Relaxed structures from a DFT study of CH3NC(CH3)N adsorbed on Ru/Si-terminated CsCl-type RuSi(110)

They can include metastable forms and reference structures, such as a clean host or a free molecule. Learned potentials proposed many of the starting structures, and made any amorphous part.

A slab (C3H6N2Ru32Si32), relaxed in rev-vdW-DF2 with the first 32 atoms held:
75
Lattice="10.1525 0 0 -3.3842 9.5719 0 0 0 25" pbc="T T F"
Ru 0.846 1.196 6
Si 3.384 1.196 6
Ru 5.922 1.196 6
Si 8.46 1.196 6
Si 0 3.59 6
Ru 2.538 3.59 6
Si 5.076 3.59 6
Ru 7.614 3.59 6
Ru -0.846 5.982 6
Si 1.692 5.982 6
Ru 4.23 5.982 6
Si 6.768 5.982 6
Si -1.692 8.375 6
Ru 0.846 8.375 6
Si 3.384 8.375 6
Ru 5.922 8.375 6
Si 0 0 8.072
Ru 2.538 0 8.072
Si 5.076 0 8.072
Ru 7.614 0 8.072
Ru -0.846 2.393 8.072
Si 1.692 2.393 8.072
Ru 4.23 2.393 8.072
Si 6.768 2.393 8.072
Si -1.692 4.786 8.072
Ru 0.846 4.786 8.072
Si 3.384 4.786 8.072
Ru 5.922 4.786 8.072
Ru -2.538 7.179 8.072
Si 0 7.179 8.072
Ru 2.538 7.179 8.072
Si 5.076 7.179 8.072
Ru 0.854 1.208 10.084
Si 3.359 1.182 10.149
Ru 5.939 1.194 10.13
Ru 2.527 3.615 10.073
Ru -0.837 5.989 10.063
Ru 4.246 5.985 10.116
Ru 0.864 8.387 10.084
Ru 5.918 8.371 10.091
Si 8.461 1.163 10.16
Si 0.012 3.585 10.189
Si 5.018 3.627 10.167
Ru 7.623 3.593 10.177
Si 1.69 5.989 10.167
Si 6.765 5.974 10.184
Si -1.68 8.366 10.162
Si 3.395 8.373 10.211
Ru -0.776 2.303 12.142
Ru 4.101 2.355 12.102
Si 6.439 2.501 12.081
Ru 0.831 4.806 12.121
Ru -2.52 7.161 12.101
Ru 2.518 7.175 12.129
Ru -0.835 9.555 12.12
Ru 5.882 4.843 12.183
Ru 4.353 9.556 12.184
Si -1.632 4.814 12.329
Si 3.37 4.764 12.277
Si -0.019 7.169 12.291
Si 5.055 7.23 12.296
Si -3.3 9.516 12.253
Si 1.699 9.546 12.261
Si 1.641 2.365 12.359
N 7.579 1.9 13.288
N 7.702 4.204 13.889
C 8.169 2.835 14.073
H 7.363 6.069 14.767
C 7.636 5.054 15.087
H 9.167 1.398 15.28
C 8.837 2.441 15.359
H -0.448 3.074 15.584
H -1.547 5.108 15.61
H 6.864 4.687 15.781
H 8.122 2.52 16.197

A slab (C3H6N2Ru32Si32), relaxed in rev-vdW-DF2 with the first 32 atoms held:
75
Lattice="10.1525 0 0 -3.3842 9.5719 0 0 0 25" pbc="T T F"
Ru 0.846 1.196 6
Si 3.384 1.196 6
Ru 5.922 1.196 6
Si 8.46 1.196 6
Si 0 3.59 6
Ru 2.538 3.59 6
Si 5.076 3.59 6
Ru 7.614 3.59 6
Ru -0.846 5.982 6
Si 1.692 5.982 6
Ru 4.23 5.982 6
Si 6.768 5.982 6
Si -1.692 8.375 6
Ru 0.846 8.375 6
Si 3.384 8.375 6
Ru 5.922 8.375 6
Si 0 0 8.072
Ru 2.538 0 8.072
Si 5.076 0 8.072
Ru 7.614 0 8.072
Ru -0.846 2.393 8.072
Si 1.692 2.393 8.072
Ru 4.23 2.393 8.072
Si 6.768 2.393 8.072
Si -1.692 4.786 8.072
Ru 0.846 4.786 8.072
Si 3.384 4.786 8.072
Ru 5.922 4.786 8.072
Ru -2.538 7.179 8.072
Si 0 7.179 8.072
Ru 2.538 7.179 8.072
Si 5.076 7.179 8.072
Ru 0.865 1.186 10.079
Ru 2.564 3.565 10.119
Ru -0.851 5.969 10.078
Ru 4.217 5.993 10.086
Ru 0.852 8.379 10.085
Ru 5.939 8.368 10.075
Si 3.378 1.186 10.19
Ru 5.871 1.242 10.174
Si 8.502 1.164 10.168
Si 0.003 3.59 10.158
Si 5.071 3.613 10.172
Ru 7.585 3.577 10.17
Si 1.683 5.993 10.182
Si 6.756 5.985 10.175
Si -1.694 8.364 10.164
Si 3.383 8.369 10.161
Ru -0.758 2.385 12.118
Ru 0.822 4.784 12.116
Ru -2.528 7.153 12.112
Ru 2.523 7.214 12.133
Ru -0.847 9.545 12.112
Ru 4.251 9.49 12.11
Si 7.046 2.211 12.247
Si 1.682 2.405 12.249
Si 8.458 4.789 12.246
Si 3.286 4.868 12.228
Ru 5.779 4.862 12.156
Si 0.001 7.177 12.246
Si 5.073 0.011 12.253
Ru 4.141 2.435 12.289
Si 6.769 9.544 12.266
Si 5.082 7.168 12.353
N 5.944 3.095 13.29
N 4.2 2.432 14.435
C 5.414 2.863 14.559
H 2.936 1.056 15.347
H 2.382 2.741 15.406
C 3.272 2.096 15.486
H 6.665 4.128 15.713
H 7.077 2.405 15.795
C 6.235 3.117 15.774
H 3.714 2.206 16.486
H 5.659 3.021 16.701

A slab (C3H6N2Ru32Si32), relaxed in rev-vdW-DF2 with the first 32 atoms held:
75
Lattice="10.1525 0 0 -3.3842 9.5719 0 0 0 25" pbc="T T F"
Ru 0.846 1.196 6
Si 3.384 1.196 6
Ru 5.922 1.196 6
Si 8.46 1.196 6
Si 0 3.59 6
Ru 2.538 3.59 6
Si 5.076 3.59 6
Ru 7.614 3.59 6
Ru -0.846 5.982 6
Si 1.692 5.982 6
Ru 4.23 5.982 6
Si 6.768 5.982 6
Si -1.692 8.375 6
Ru 0.846 8.375 6
Si 3.384 8.375 6
Ru 5.922 8.375 6
Si 0 0 8.072
Ru 2.538 0 8.072
Si 5.076 0 8.072
Ru 7.614 0 8.072
Ru -0.846 2.393 8.072
Si 1.692 2.393 8.072
Ru 4.23 2.393 8.072
Si 6.768 2.393 8.072
Si -1.692 4.786 8.072
Ru 0.846 4.786 8.072
Si 3.384 4.786 8.072
Ru 5.922 4.786 8.072
Ru -2.538 7.179 8.072
Si 0 7.179 8.072
Ru 2.538 7.179 8.072
Si 5.076 7.179 8.072
Ru 0.848 1.205 10.082
Ru 5.877 1.204 10.139
Ru 2.561 3.594 10.132
Ru 7.627 3.557 10.075
Ru -0.848 5.97 10.085
Ru 4.217 6.004 10.113
Si 6.799 6 10.143
Ru 0.846 8.378 10.11
Ru 5.913 8.376 10.09
Si 3.393 1.198 10.214
Si 8.452 1.187 10.175
Si -0.021 3.595 10.195
Si 5.132 3.555 10.178
Si 1.677 6 10.183
Si -1.696 8.387 10.176
Si 3.365 8.371 10.229
Si 3.667 4.72 12.041
Ru 2.518 0.025 12.137
Ru 9.291 2.362 12.135
Ru 0.821 4.839 12.143
Ru 6.047 4.839 12.082
Ru -2.529 7.187 12.118
Ru 4.243 9.566 12.136
Si 1.623 2.366 12.15
Ru 2.416 7.167 12.194
Ru 4.257 2.411 12.27
Si 6.773 2.409 12.269
Si -1.608 4.799 12.342
Si -0.072 7.221 12.256
Si 5.078 7.205 12.27
Si 1.695 9.53 12.305
Si 6.759 9.54 12.285
N 2.617 5.106 13.379
N 3.559 3.163 14.242
C 2.833 4.26 14.437
H 4.795 1.802 15.245
H 3.061 1.427 15.342
C 3.799 2.247 15.358
H 1.555 5.482 15.615
C 2.216 4.62 15.759
H 1.636 3.786 16.178
H 3.75 2.756 16.332
H 2.993 4.893 16.491

A slab (C3H6N2Ru32Si32), relaxed in rev-vdW-DF2 with the first 32 atoms held:
75
Lattice="10.1525 0 0 -3.3842 9.5719 0 0 0 25" pbc="T T F"
Ru 0.846 1.196 6
Si 3.384 1.196 6
Ru 5.922 1.196 6
Si 8.46 1.196 6
Si 0 3.59 6
Ru 2.538 3.59 6
Si 5.076 3.59 6
Ru 7.614 3.59 6
Ru -0.846 5.982 6
Si 1.692 5.982 6
Ru 4.23 5.982 6
Si 6.768 5.982 6
Si -1.692 8.375 6
Ru 0.846 8.375 6
Si 3.384 8.375 6
Ru 5.922 8.375 6
Si 0 0 8.072
Ru 2.538 0 8.072
Si 5.076 0 8.072
Ru 7.614 0 8.072
Ru -0.846 2.393 8.072
Si 1.692 2.393 8.072
Ru 4.23 2.393 8.072
Si 6.768 2.393 8.072
Si -1.692 4.786 8.072
Ru 0.846 4.786 8.072
Si 3.384 4.786 8.072
Ru 5.922 4.786 8.072
Ru -2.538 7.179 8.072
Si 0 7.179 8.072
Ru 2.538 7.179 8.072
Si 5.076 7.179 8.072
Ru 0.825 8.35 10.044
Ru 0.859 1.191 10.095
Ru 2.508 3.597 10.072
Ru -0.864 5.944 10.085
Ru 4.198 5.991 10.081
Ru 5.93 8.35 10.068
Si 3.4 1.195 10.171
Ru 5.928 1.178 10.17
Si 8.5 1.208 10.158
Ru 7.607 3.548 10.157
Si 0.004 3.587 10.203
Si 5.032 3.629 10.156
Si 1.684 5.991 10.172
Si 6.78 6 10.158
Si -1.672 8.372 10.169
Si 3.384 8.383 10.182
Ru 2.624 0.009 12.132
Ru 4.132 2.461 12.116
Ru 0.843 4.818 12.133
Ru 5.913 4.895 12.106
Ru -2.494 7.181 12.119
Ru 2.505 7.243 12.114
Ru 4.41 9.52 12.109
Ru -0.766 2.302 12.184
Si 6.522 2.599 12.193
Si -3.24 9.528 12.229
Si 1.646 2.396 12.318
Si -1.676 4.766 12.261
Si 3.394 4.876 12.274
Si 0.026 7.224 12.262
Si 5.095 7.207 12.312
Si 5.13 0.109 12.551
N 7.591 1.753 13.323
N 5.835 0.466 14.24
C 7.172 0.824 14.241
H 9.079 0.807 15.195
H 0.759 9.36 15.24
C 8.04 0.55 15.434
C 1.841 9.444 15.421
H 2.229 8.428 15.623
H 4.6 9.072 15.75
H 5.381 0.498 16.312
H 7.714 1.181 16.279

A slab (C3H6N2Ru32Si32), relaxed in rev-vdW-DF2 with the first 32 atoms held:
75
Lattice="10.1525 0 0 -3.3842 9.5719 0 0 0 25" pbc="T T F"
Ru 0.846 1.196 6
Si 3.384 1.196 6
Ru 5.922 1.196 6
Si 8.46 1.196 6
Si 0 3.59 6
Ru 2.538 3.59 6
Si 5.076 3.59 6
Ru 7.614 3.59 6
Ru -0.846 5.982 6
Si 1.692 5.982 6
Ru 4.23 5.982 6
Si 6.768 5.982 6
Si -1.692 8.375 6
Ru 0.846 8.375 6
Si 3.384 8.375 6
Ru 5.922 8.375 6
Si 0 0 8.072
Ru 2.538 0 8.072
Si 5.076 0 8.072
Ru 7.614 0 8.072
Ru -0.846 2.393 8.072
Si 1.692 2.393 8.072
Ru 4.23 2.393 8.072
Si 6.768 2.393 8.072
Si -1.692 4.786 8.072
Ru 0.846 4.786 8.072
Si 3.384 4.786 8.072
Ru 5.922 4.786 8.072
Ru -2.538 7.179 8.072
Si 0 7.179 8.072
Ru 2.538 7.179 8.072
Si 5.076 7.179 8.072
Ru 0.847 1.195 10.091
Ru 5.922 1.205 10.079
Ru 2.525 3.599 10.082
Ru -0.811 5.951 10.143
Ru 4.219 5.997 10.075
Ru 0.837 8.38 10.079
Ru 5.912 8.381 10.089
Si 3.384 1.194 10.179
Si 8.476 1.201 10.193
Si 0.019 3.58 10.235
Si 5.071 3.591 10.16
Ru 7.644 3.598 10.159
Si 1.711 5.997 10.187
Si 6.754 5.999 10.178
Si -1.692 8.375 10.17
Si 3.386 8.39 10.16
Ru 7.589 0.015 12.122
Ru 4.232 2.399 12.116
Ru 5.844 4.797 12.109
Ru -2.538 7.211 12.123
Ru 2.541 7.244 12.11
Ru -0.846 9.546 12.129
Ru -0.748 2.344 12.185
Si 1.742 2.342 12.23
Si 6.745 2.364 12.221
Ru 0.971 4.748 12.208
Si 3.38 4.81 12.239
Si 0.01 7.163 12.231
Si 5.054 0.019 12.265
Si 10.133 0.006 12.303
Si 8.277 4.876 12.333
Si 5.082 7.192 12.28
N 8.714 3.814 13.666
N 0.565 4.78 14.296
C -0.522 4.126 14.63
H 1.99 6.152 14.958
C 1.535 5.208 15.294
H 2.348 4.466 15.387
H 8.56 2.895 15.994
C -0.844 3.694 16.034
H 1.074 5.368 16.278
H 0.043 3.343 16.578
H -1.279 4.537 16.596
